Relaxed structures from a DFT study of an O vacancy holding one H in amorphous In-Ga-Zn oxide (In:Ga:Zn = 3:1:2)

They can include metastable forms and reference structures, such as a clean host or a free molecule. Learned potentials proposed many of the starting structures, and made any amorphous part.

A periodic cell (Ga12HIn36O95Zn24, charge +1), relaxed in r2SCAN:
168
Lattice="13.0138 0 0 0 13.0138 0 0 0 13.0138" pbc="T T T"
O 12.183 2.745 0.028
O 2.169 0.73 0.139
Zn 7.325 7.42 0.153
O 10.702 0.126 0.337
O 3.45 3.166 0.291
In 8.646 4.267 0.287
In 5.405 4.239 0.383
O 4.893 9.568 0.398
O 7.566 12.912 0.357
O 1.965 8.113 0.606
O 4.669 12.871 0.566
Zn 10.373 9.082 0.745
In 1.302 10.047 0.871
Zn 11.968 11.877 1.132
O 7.053 3.083 1.246
Ga 9.213 12.611 1.207
In 1.104 6.362 1.31
O 12.431 5.087 1.366
O 9.636 10.789 1.359
Zn 10.788 6.11 1.522
Zn 2.86 12.883 1.718
Ga 12.305 3.262 1.791
O 4.664 7.153 1.784
Zn 6.186 12.739 1.846
O 7.344 8.308 1.851
O 9.053 5.326 2.187
O 12.589 10.185 2.174
O 2.668 11.025 2.226
In 2.772 3.217 2.272
O 10.417 7.833 2.335
In 5.409 9.05 2.298
Zn 8.214 10.096 2.332
O 4.885 4.299 2.509
O 2.447 5.261 2.505
O 0.809 2.69 2.562
O 10.788 2.841 2.723
O 6.472 10.98 2.656
O 12.446 12.948 2.702
O 9.123 0.224 2.962
O 3.174 1.279 3.043
O 0.44 7.074 3.147
Ga 4.507 6.01 3.207
In 6.294 3.022 3.315
In 8.494 7.321 3.288
O 6.177 0.868 3.424
In 12.138 8.574 3.494
Zn 0.893 1.097 3.604
In 10.947 0.98 3.716
In 9.677 4.194 3.906
H 4.813 9.245 3.954
Zn 12.745 11.445 3.996
O 8.262 9.355 4.18
O 6.1 6.684 4.304
In 2.684 10.789 4.302
O 8.008 3.048 4.374
In 1.499 5.824 4.433
O 0.752 9.766 4.608
O 1.44 12.487 4.572
In 4.412 0.755 4.723
In 7.998 0.822 4.714
O 3.504 6.412 4.681
O 8.911 6.039 4.848
In 6.499 10.655 4.764
O 11.431 4.813 4.988
O 12.549 1.513 5.112
O 4.886 2.82 5.064
O 4.556 11.666 5.078
O 11.133 11.758 5.118
O 10.947 8.43 5.18
O 1.43 3.948 5.268
In 9.719 10.258 5.454
O 9.806 1.518 5.629
O 8.002 11.789 5.6
Zn 7.168 5.858 5.728
In 4.736 7.723 5.741
O 3.213 9.249 5.788
Zn 3.062 3.211 5.864
In 12.591 3.414 6.089
In 10.579 6.468 6.074
O 0.976 7.046 6.052
Ga 1.389 8.845 6.058
O 2.954 1.245 6.216
Ga 1.566 0.064 6.361
O 6.707 0.983 6.397
O 6.063 9.364 6.404
In 11.182 0.262 6.698
O 6.592 4.528 6.99
O 2.23 11.446 6.972
In 5.743 2.661 7.063
Zn 9.636 2.767 7.221
In 4.196 10.808 7.192
O 9.872 4.751 7.346
O 9.212 9.424 7.269
O 3.666 4.182 7.431
O 7.675 6.902 7.364
O 0.063 12.862 7.445
Ga 7.516 8.699 7.503
O 11.572 2.244 7.696
O 0.691 8.973 7.744
In 7.518 12.537 7.694
O 0.002 4.916 7.76
Ga 0.307 6.942 7.781
O 4.593 7.215 7.751
O 11.469 7.155 7.874
O 9.573 12.472 7.852
Zn 5.059 5.411 7.971
O 5.615 11.889 8.245
In 0.54 11.005 8.306
Zn 10.757 8.972 8.361
O 1.341 2.391 8.534
In 1.954 4.446 8.584
In 8.033 5.078 8.57
O 8.302 2.864 8.652
O 4.927 1.931 8.83
Zn 3.183 7.791 8.885
O 3.666 9.744 8.948
In 11.195 5.028 9.016
O 1.695 6.561 9.055
O 7.161 9.438 9.147
Ga 12.678 2.009 9.231
O 11.668 10.71 9.26
Zn 2.98 1.843 9.352
Zn 5.236 0.111 9.745
O 6.088 4.946 9.656
Zn 10.119 11.978 9.65
O 1.677 11.438 9.928
O 7.259 0.442 9.989
O 9.401 5.693 9.996
Ga 8.552 1.819 10.132
O 10.126 0.869 10.191
Zn 5.155 3.312 10.21
O 3.136 3.738 10.24
O 10.338 8.662 10.203
In 5.382 9.44 10.185
O 11.878 3.387 10.26
O 12.89 0.811 10.641
O 12.175 6.124 10.611
Ga 2.433 9.883 10.607
O 0.89 8.878 10.709
O 3.523 0.617 10.789
In 8.41 9.198 10.82
Zn 0.881 7.007 10.935
O 3.619 8.343 10.928
O 9.009 11.146 11.047
Zn 6.034 6.167 11.088
In 12.072 9.784 11.166
O 5.607 11.306 11.216
In 10.384 6.958 11.426
O 6.482 8.027 11.403
Zn 7.447 12.136 11.458
In 1.41 12.687 11.54
In 11.199 1.425 11.828
O 8.688 2.572 11.893
Zn 2.808 4.527 11.923
O 5.492 2.415 11.968
In 12.327 4.545 12.044
O 4.373 5.732 12.23
O 1.244 5.573 12.289
O 2.725 10.837 12.266
Ga 3.84 1.421 12.478
O 8.998 8.151 12.559
O 0.003 11.229 12.568
O 10.375 5.288 12.733
O 11.756 8.339 12.651
Ga 4.49 11.216 12.706
Zn 7.15 1.725 12.793
O 7.042 5.513 12.758
In 3.891 7.705 12.899

A periodic cell (Ga12HIn36O95Zn24, charge +1), relaxed in HSE06:
168
Lattice="13.0138 0 0 0 13.0138 0 0 0 13.0138" pbc="T T T"
O 12.164 2.763 0.003
O 2.177 0.718 0.106
Zn 7.348 7.412 0.143
O 10.721 0.116 0.347
O 3.411 3.168 0.307
In 8.642 4.272 0.304
In 5.392 4.238 0.403
O 4.858 9.54 0.432
O 7.585 12.94 0.422
O 1.947 8.098 0.618
O 4.667 12.86 0.559
Zn 10.377 9.097 0.721
In 1.309 10.039 0.874
Zn 11.987 11.871 1.146
O 7.031 3.074 1.229
Ga 9.232 12.623 1.226
O 12.441 5.077 1.343
In 1.114 6.335 1.315
O 9.622 10.793 1.355
Zn 10.805 6.106 1.492
Zn 2.876 12.881 1.691
Ga 12.309 3.258 1.766
O 4.634 7.135 1.801
Zn 6.19 12.735 1.842
O 7.359 8.263 1.865
O 9.085 5.323 2.182
O 12.599 10.16 2.167
O 2.648 11.03 2.23
In 2.744 3.204 2.267
O 10.454 7.838 2.3
In 5.428 8.993 2.3
Zn 8.192 10.084 2.304
O 0.795 2.653 2.537
O 4.876 4.293 2.53
O 2.425 5.231 2.518
O 6.455 10.951 2.639
O 10.803 2.852 2.718
O 12.444 12.926 2.735
O 9.171 0.234 2.977
O 3.155 1.274 3.041
O 0.417 7.027 3.146
Ga 4.492 6.001 3.233
In 6.29 3 3.281
In 8.59 7.338 3.271
O 6.168 0.862 3.426
In 12.165 8.557 3.48
Zn 0.899 1.08 3.624
In 10.974 1.015 3.712
In 9.673 4.185 3.891
H 4.824 9.258 3.95
Zn 12.748 11.434 4.026
O 8.268 9.332 4.154
O 8.008 3.04 4.326
In 2.702 10.782 4.291
In 1.486 5.81 4.444
O 6.027 6.684 4.357
O 0.766 9.749 4.59
O 1.456 12.457 4.597
In 4.392 0.758 4.704
In 8.021 0.841 4.666
O 3.454 6.45 4.665
In 6.475 10.619 4.724
O 8.908 6.034 4.822
O 11.401 4.774 5.006
O 12.547 1.508 5.112
O 4.906 2.792 5.082
O 10.921 8.373 5.123
O 4.563 11.677 5.09
O 11.141 11.69 5.163
O 1.418 3.936 5.267
In 9.732 10.198 5.408
O 8.004 11.757 5.496
O 9.818 1.501 5.623
Zn 7.167 5.872 5.719
In 4.694 7.726 5.749
O 3.21 9.276 5.79
Zn 3.064 3.206 5.897
O 0.972 7.055 6.047
In 12.59 3.4 6.093
In 10.566 6.427 6.069
Ga 1.393 8.848 6.05
O 2.946 1.241 6.196
Ga 1.589 0.038 6.376
O 6.802 0.986 6.378
O 6.054 9.387 6.402
In 11.186 0.239 6.679
In 5.826 2.641 7.033
O 6.601 4.525 6.989
O 2.284 11.474 7.05
O 9.184 9.464 7.249
In 4.236 10.835 7.226
Zn 9.649 2.733 7.266
O 7.704 6.903 7.345
O 3.609 4.241 7.425
O 9.868 4.733 7.358
O 0.059 12.818 7.408
Ga 7.504 8.688 7.491
In 7.557 12.403 7.492
O 11.586 2.214 7.693
O 4.589 7.21 7.741
O 0.666 8.999 7.716
O 13.001 4.923 7.754
Ga 0.295 6.951 7.765
O 11.458 7.163 7.836
O 9.55 12.507 7.859
Zn 5.052 5.395 7.962
Zn 10.731 8.973 8.343
In 0.549 11.006 8.32
O 5.703 11.944 8.252
O 1.335 2.408 8.549
In 1.928 4.465 8.588
In 8.034 5.08 8.566
O 8.302 2.858 8.689
O 4.952 1.981 8.783
Zn 3.198 7.791 8.895
In 11.189 5.044 9.012
O 1.679 6.582 9.036
O 3.706 9.757 8.969
O 7.136 9.383 9.143
Ga 12.678 2.031 9.245
Zn 2.999 1.877 9.34
O 11.672 10.728 9.276
O 6.098 4.972 9.647
Zn 10.106 11.991 9.656
Zn 5.327 0.211 9.753
O 1.666 11.435 9.949
O 9.403 5.716 9.971
O 10.092 0.871 10.224
Ga 8.553 1.869 10.203
Zn 5.149 3.341 10.198
O 11.878 3.415 10.241
O 3.124 3.772 10.227
O 10.325 8.669 10.179
In 5.389 9.415 10.225
O 7.125 0.702 10.501
O 12.162 6.134 10.601
Ga 2.444 9.887 10.617
O 12.874 0.826 10.652
O 0.902 8.882 10.693
O 3.56 0.654 10.765
In 8.405 9.191 10.793
Zn 0.873 7.007 10.924
O 3.617 8.335 10.937
O 8.949 11.142 10.995
Zn 6.03 6.151 11.116
In 12.095 9.788 11.144
O 5.629 11.24 11.262
In 10.38 6.976 11.405
O 6.49 8.016 11.411
In 1.387 12.687 11.54
Zn 7.436 12.11 11.56
In 11.181 1.422 11.844
Zn 2.804 4.526 11.931
O 5.44 2.513 11.989
O 8.778 2.623 11.957
In 12.304 4.56 12.031
O 1.227 5.571 12.284
O 4.366 5.736 12.259
O 2.728 10.823 12.273
Ga 3.83 1.443 12.457
O 9 8.169 12.533
O 11.744 8.366 12.606
O 0.019 11.222 12.574
Zn 7.137 1.726 12.674
O 10.365 5.317 12.715
Ga 4.489 11.192 12.722
O 7.038 5.505 12.779
In 3.869 7.699 12.914

A periodic cell (Ga12In36O96Zn24), relaxed in r2SCAN:
168
Lattice="13.0138 0 0 0 13.0138 0 0 0 13.0138" pbc="T T T"
O 12.156 2.739 0.056
O 2.182 0.752 0.167
In 8.642 4.295 0.243
O 10.719 0.113 0.313
O 3.416 3.199 0.344
O 4.911 9.521 0.313
In 5.404 4.265 0.401
O 7.587 12.947 0.444
O 1.93 8.086 0.595
O 4.685 12.855 0.55
Zn 10.348 9.047 0.688
In 1.319 10.037 0.905
Zn 11.943 11.836 1.146
O 7.043 3.081 1.218
Ga 9.244 12.612 1.226
In 1.102 6.326 1.343
O 12.43 5.05 1.392
O 9.665 10.777 1.353
Zn 10.791 6.09 1.487
O 7.386 8.315 1.72
Zn 2.919 12.86 1.704
Ga 12.332 3.223 1.823
O 4.661 7.131 1.754
Zn 6.185 12.729 1.856
O 12.559 10.137 2.132
O 9.094 5.234 2.157
In 5.447 9.022 2.211
O 2.68 11.024 2.211
In 2.789 3.262 2.339
O 10.38 7.8 2.279
Zn 8.24 10.072 2.334
O 4.884 4.292 2.542
O 0.843 2.647 2.575
O 2.456 5.295 2.562
O 6.471 10.943 2.62
O 12.497 12.884 2.731
O 10.902 2.744 2.86
O 9.207 0.171 2.995
O 3.187 1.276 3.031
Ga 4.689 6.05 3.239
O 0.448 7.054 3.183
In 8.383 7.205 3.207
In 6.32 3.005 3.3
O 6.159 0.849 3.435
In 12.105 8.536 3.428
Zn 1.037 0.983 3.508
In 11.043 0.868 3.82
In 9.707 4.135 3.901
O 6.359 6.54 4.037
Zn 12.825 11.391 4.028
O 4.603 9.318 4.058
O 8.253 9.257 4.126
In 2.818 10.656 4.284
O 8.043 2.972 4.36
In 1.64 5.97 4.489
O 0.76 9.707 4.516
O 1.52 12.376 4.589
In 8.007 0.766 4.661
O 3.686 6.454 4.739
In 6.354 10.561 4.726
In 4.358 0.785 4.758
O 8.949 5.98 4.803
O 11.437 4.737 5.031
O 4.957 2.813 5.112
O 12.866 1.405 5.211
O 10.993 8.378 5.16
O 11.139 11.75 5.157
O 1.489 4.09 5.292
O 4.537 11.762 5.275
In 9.724 10.165 5.358
O 7.97 11.685 5.493
O 9.855 1.446 5.615
Zn 7.164 5.911 5.682
In 4.518 8.032 5.826
Zn 3.126 3.297 5.871
In 12.671 3.365 6.047
O 2.83 1.374 6.116
In 10.543 6.416 6.057
O 1.071 7.189 6.175
Ga 1.065 9.048 6.19
O 2.928 9.463 6.18
Ga 1.313 0.315 6.268
O 6.796 0.933 6.396
O 6.171 9.314 6.411
In 10.984 0.16 6.838
O 6.594 4.564 6.943
In 5.903 2.634 7.091
Zn 9.595 2.757 7.195
O 9.342 9.388 7.232
O 2.054 11.889 7.234
O 9.82 4.713 7.341
O 7.772 6.894 7.326
In 3.925 11.119 7.342
Ga 7.619 8.692 7.444
O 3.663 4.231 7.469
In 7.415 12.262 7.495
O 12.869 0.113 7.631
O 12.967 9.468 7.569
O 11.508 2.341 7.672
Ga 0.317 6.621 7.736
O 0.061 4.752 7.776
O 11.532 6.977 7.83
O 4.616 7.279 7.776
Zn 5.064 5.459 7.887
O 9.391 12.425 7.96
Zn 11.057 8.941 8.167
O 5.573 11.936 8.341
O 1.364 2.317 8.533
In 8.016 5.091 8.547
In 0.417 11.307 8.472
O 8.192 2.821 8.607
In 1.994 4.356 8.66
O 4.949 1.935 8.809
In 11.174 4.861 9
O 1.692 6.54 9.035
Zn 3.218 7.757 8.952
O 7.222 9.567 9.032
O 3.643 9.794 8.982
Ga 12.671 1.873 9.141
Zn 2.997 1.745 9.332
O 6.07 4.955 9.61
O 11.67 11.04 9.582
Zn 10.03 12.043 9.782
Zn 5.325 0.183 9.863
O 9.413 5.62 9.982
O 10.46 8.661 10.016
O 1.719 11.473 10.007
O 10.092 0.95 10.146
In 5.43 9.468 10.1
Ga 8.51 1.879 10.159
Zn 5.13 3.33 10.191
O 11.912 3.296 10.264
O 3.117 3.669 10.303
O 7.132 0.683 10.548
O 12.201 6.042 10.539
O 0.898 8.872 10.607
In 8.518 9.199 10.629
Ga 2.45 9.884 10.613
O 12.89 0.787 10.657
O 3.562 0.628 10.824
Zn 0.848 7.008 10.921
O 3.64 8.319 10.902
Zn 6.006 6.163 11.057
O 8.96 11.132 11.118
O 6.555 8.02 11.212
In 12.105 9.812 11.182
O 5.614 11.288 11.211
In 10.439 6.964 11.307
Zn 7.422 12.079 11.62
In 1.391 12.69 11.614
In 11.196 1.444 11.801
O 8.757 2.639 11.909
O 5.441 2.52 11.991
Zn 2.788 4.515 11.963
In 12.321 4.519 12.04
O 4.362 5.729 12.206
O 1.223 5.578 12.294
O 2.73 10.796 12.292
O 9.044 8.173 12.399
Ga 3.827 1.475 12.491
O 11.765 8.323 12.59
O 0.043 11.226 12.623
Zn 7.137 1.723 12.671
O 10.395 5.335 12.69
O 7.036 5.552 12.734
Ga 4.492 11.196 12.689
In 3.851 7.685 12.886
Zn 7.354 7.492 13.009

A periodic cell (Ga12HIn36O95Zn24, charge -1), relaxed in r2SCAN:
168
Lattice="13.0138 0 0 0 13.0138 0 0 0 13.0138" pbc="T T T"
O 12.061 2.765 0.037
Zn 7.295 7.507 0.081
O 3.321 3.362 0.321
In 8.613 4.271 0.25
O 10.766 0.064 0.351
In 5.356 4.244 0.378
O 7.582 12.955 0.484
O 2.014 8.125 0.579
O 4.779 9.575 0.561
O 4.74 12.693 0.693
Zn 10.534 9.139 0.812
In 1.345 10.065 0.855
O 6.989 3.057 1.184
Zn 12.052 11.857 1.195
Ga 9.248 12.588 1.229
In 1.127 6.403 1.346
O 12.459 5.061 1.393
O 9.54 10.743 1.368
Zn 3.002 0.086 1.502
Zn 10.799 6.06 1.5
Ga 12.354 3.235 1.803
O 4.659 7.11 1.819
O 7.288 8.281 1.83
O 12.411 9.976 1.896
Zn 6.196 12.628 1.937
O 9.123 5.167 2.171
O 2.257 11.423 2.156
In 2.778 3.258 2.336
O 10.376 7.759 2.294
In 5.315 8.993 2.433
Zn 8.175 9.987 2.382
O 0.855 2.542 2.454
O 4.827 4.205 2.53
O 2.428 5.293 2.55
O 6.415 10.844 2.792
O 12.531 12.809 2.842
O 10.954 2.774 2.883
O 9.281 0.237 2.96
O 3.175 1.279 3.101
Ga 4.724 5.96 3.235
O 0.463 7.077 3.204
In 8.389 7.104 3.172
In 6.357 3.036 3.297
H 3.624 9.415 3.27
O 6.192 0.874 3.418
In 12.104 8.554 3.415
Zn 1.121 0.925 3.5
In 11.091 0.913 3.833
O 6.48 6.175 3.905
In 9.742 4.115 3.95
In 2.752 10.797 4.135
O 8.309 9.131 4.199
Zn 12.797 11.47 4.282
O 8.064 2.961 4.392
In 1.696 5.977 4.468
O 0.686 9.747 4.451
In 8.042 0.72 4.611
O 3.741 6.479 4.718
In 4.482 0.796 4.813
O 9.029 5.972 4.818
O 1.515 12.37 4.805
In 6.476 10.308 4.876
O 11.488 4.732 5.079
O 12.973 1.489 5.171
O 5.051 2.858 5.152
O 11.061 8.392 5.197
O 4.531 11.696 5.211
O 11.101 11.751 5.218
O 1.585 4.092 5.264
O 8.088 11.671 5.334
In 9.744 10.129 5.402
O 9.881 1.472 5.602
Zn 7.215 5.923 5.654
In 4.614 8.138 5.719
Zn 3.264 3.4 5.921
In 12.766 3.384 6.061
In 10.611 6.441 6.062
Ga 1.095 9.044 6.099
O 2.916 9.593 6.085
O 2.937 1.467 6.181
O 1.144 7.196 6.169
Ga 1.348 0.465 6.314
O 6.707 0.795 6.278
In 10.902 0.141 6.867
O 6.614 4.618 6.95
O 6.626 10.008 6.963
In 6.168 2.606 7.065
Zn 9.655 2.782 7.22
O 7.821 6.967 7.247
In 3.978 11.145 7.339
O 9.84 4.737 7.372
O 9.492 9.453 7.36
In 7.338 12.069 7.366
O 12.858 13.002 7.419
O 0.057 9.543 7.505
O 3.589 4.357 7.572
Ga 7.801 8.734 7.647
O 2.349 12.406 7.634
O 11.519 2.261 7.671
Ga 0.429 6.557 7.724
O 4.652 7.378 7.676
O 0.106 4.708 7.797
Zn 5.056 5.535 7.809
O 11.647 6.992 7.829
O 9.269 12.499 7.965
Zn 11.21 8.992 8.217
O 1.33 2.22 8.418
In 0.46 11.356 8.424
O 5.537 12.058 8.411
O 8.139 2.804 8.548
In 8.01 5.172 8.533
Zn 3.02 1.14 8.556
O 4.934 2.008 8.637
In 1.983 4.188 8.809
Zn 3.246 7.727 8.901
In 11.19 4.964 9.011
O 3.687 9.796 8.967
O 1.737 6.471 9.07
Ga 12.654 1.941 9.169
O 7.287 9.017 9.402
O 11.661 11.062 9.496
O 6.04 5.026 9.57
Zn 10.067 12.14 9.71
Zn 5.308 0.335 9.835
Zn 5.011 3.391 10.001
O 9.393 5.684 9.974
O 1.627 11.382 10.023
O 10.083 1.041 10.136
O 10.545 8.703 10.054
Ga 8.459 1.907 10.16
O 11.985 3.381 10.228
In 5.408 9.378 10.191
O 3.454 0.685 10.529
O 0.847 8.878 10.536
O 7.061 0.757 10.637
O 12.857 0.771 10.608
O 3.008 3.535 10.552
O 12.155 6.088 10.557
Ga 2.439 9.841 10.594
In 8.724 9.403 10.783
Zn 0.823 7.043 10.894
O 3.507 8.268 10.86
Zn 5.994 6.117 11.093
O 9.005 11.354 11.127
In 12.149 9.887 11.171
O 5.679 11.159 11.301
In 10.405 7.009 11.357
In 1.467 12.717 11.526
O 6.032 7.943 11.661
Zn 7.357 12.116 11.672
In 11.199 1.376 11.824
Ga 3.479 1.986 11.931
O 5.33 2.628 11.851
O 8.672 2.658 11.895
In 12.283 4.555 12.049
Zn 2.727 4.746 12.02
O 4.346 5.744 12.235
O 2.761 10.815 12.233
O 1.121 5.677 12.303
O 8.973 8.201 12.433
Zn 6.994 1.718 12.633
O 11.739 8.357 12.552
O 0.074 11.302 12.585
O 10.362 5.35 12.697
O 7.027 5.537 12.767
Ga 4.512 11.168 12.751
O 2.244 0.958 12.938
In 4.013 7.745 12.859

A periodic cell (Ga12HIn36O95Zn24, charge -1), relaxed in HSE06:
168
Lattice="13.0138 0 0 0 13.0138 0 0 0 13.0138" pbc="T T T"
O 12.03 2.797 0.017
Zn 7.292 7.532 0.063
O 3.317 3.352 0.322
In 8.589 4.299 0.264
O 10.779 0.045 0.379
In 5.337 4.244 0.393
O 7.589 12.959 0.502
O 2.006 8.119 0.576
O 4.754 9.564 0.564
O 4.746 12.663 0.71
Zn 10.529 9.149 0.83
In 1.359 10.057 0.858
O 6.955 3.071 1.199
Zn 12.07 11.839 1.223
Ga 9.25 12.585 1.246
In 1.113 6.403 1.331
O 12.441 5.08 1.372
O 9.529 10.746 1.391
Zn 3.001 0.065 1.486
Zn 10.779 6.074 1.487
Ga 12.342 3.259 1.781
O 4.653 7.123 1.829
O 7.293 8.272 1.833
O 12.427 9.957 1.9
Zn 6.201 12.607 1.953
O 9.114 5.178 2.169
O 2.265 11.399 2.158
In 2.751 3.266 2.315
O 10.373 7.768 2.302
O 0.835 2.548 2.423
In 5.317 8.995 2.42
Zn 8.167 9.979 2.404
O 2.392 5.284 2.522
O 4.818 4.213 2.55
O 6.401 10.818 2.815
O 10.944 2.793 2.857
O 12.512 12.814 2.867
O 9.281 0.253 2.966
O 3.15 1.293 3.064
Ga 4.76 5.973 3.238
O 0.461 7.077 3.189
In 8.387 7.11 3.184
In 6.33 2.999 3.29
H 3.631 9.407 3.298
O 6.176 0.853 3.443
In 12.113 8.551 3.42
Zn 1.098 0.943 3.5
In 11.084 0.951 3.812
In 9.719 4.107 3.93
O 6.49 6.206 3.926
In 2.744 10.789 4.144
O 8.307 9.118 4.213
O 8.055 2.949 4.343
Zn 12.783 11.482 4.319
In 1.711 5.992 4.438
O 0.674 9.75 4.471
In 8.051 0.719 4.618
O 3.739 6.505 4.687
In 4.41 0.788 4.761
O 9.036 5.963 4.813
O 1.519 12.368 4.786
In 6.472 10.283 4.899
O 5.038 2.814 5.146
O 11.469 4.69 5.064
O 12.961 1.497 5.16
O 1.575 4.119 5.239
O 11.059 8.357 5.184
O 4.505 11.717 5.218
O 11.075 11.697 5.228
O 8.073 11.661 5.324
In 9.732 10.097 5.414
O 9.904 1.469 5.585
Zn 7.231 5.902 5.668
In 4.584 8.155 5.711
Zn 3.24 3.397 5.916
In 12.774 3.379 6.038
In 10.64 6.402 6.026
O 2.898 1.473 6.118
O 1.153 7.204 6.148
Ga 1.087 9.052 6.114
O 2.902 9.611 6.102
Ga 1.355 0.438 6.305
O 6.85 0.842 6.34
In 10.91 0.124 6.833
In 6.129 2.594 7.04
O 6.621 4.582 6.953
O 6.668 10.017 6.979
Zn 9.683 2.77 7.27
O 7.763 6.942 7.279
O 12.863 12.91 7.33
O 9.86 4.738 7.374
O 9.493 9.391 7.351
In 3.986 11.164 7.353
In 7.374 12.071 7.359
O 0.05 9.544 7.525
O 3.585 4.356 7.559
O 4.613 7.357 7.636
O 2.368 12.424 7.639
O 11.538 2.205 7.679
Ga 0.466 6.517 7.686
Ga 7.791 8.708 7.66
O 0.131 4.681 7.771
Zn 5.068 5.527 7.803
O 11.68 6.948 7.786
O 9.309 12.478 7.962
Zn 11.218 8.91 8.178
O 1.332 2.211 8.435
O 5.56 12.089 8.374
In 8.015 5.148 8.539
In 0.442 11.353 8.451
Zn 2.998 1.116 8.605
O 4.927 2.02 8.624
O 8.193 2.843 8.613
In 1.996 4.17 8.799
Zn 3.258 7.729 8.904
In 11.192 5.012 9.002
O 3.731 9.805 8.979
O 1.739 6.457 9.055
Ga 12.655 1.988 9.194
O 7.29 9 9.418
O 6.038 5.033 9.57
O 11.705 11.148 9.599
Zn 10.076 12.182 9.728
Zn 5.345 0.362 9.806
O 9.4 5.726 9.945
Zn 5.012 3.393 10.002
O 10.578 8.721 10.028
O 1.663 11.396 10.005
O 10.092 1.07 10.215
Ga 8.476 1.944 10.215
O 12.01 3.446 10.199
In 5.423 9.37 10.216
O 3.488 0.685 10.534
O 3.002 3.538 10.546
O 0.86 8.893 10.546
O 12.894 0.816 10.63
O 12.137 6.123 10.559
Ga 2.455 9.846 10.588
O 7.075 0.78 10.658
In 8.764 9.428 10.732
Zn 0.826 7.043 10.867
O 3.503 8.265 10.855
Zn 5.976 6.096 11.115
O 8.992 11.363 11.111
In 12.167 9.89 11.18
In 10.391 7.033 11.346
O 5.698 11.135 11.319
In 1.475 12.698 11.527
O 5.994 7.93 11.67
Zn 7.359 12.131 11.682
In 11.256 1.325 11.866
Ga 3.483 1.985 11.923
O 5.317 2.641 11.858
O 8.622 2.708 11.93
In 12.252 4.583 12.034
Zn 2.712 4.734 12.025
O 2.77 10.812 12.224
O 1.103 5.671 12.292
O 4.325 5.738 12.261
O 8.951 8.222 12.377
O 11.704 8.388 12.539
O 0.101 11.302 12.602
Zn 6.985 1.732 12.652
O 10.336 5.376 12.684
Ga 4.517 11.157 12.749
O 7.004 5.544 12.79
O 2.255 0.942 12.918
In 4.002 7.739 12.859
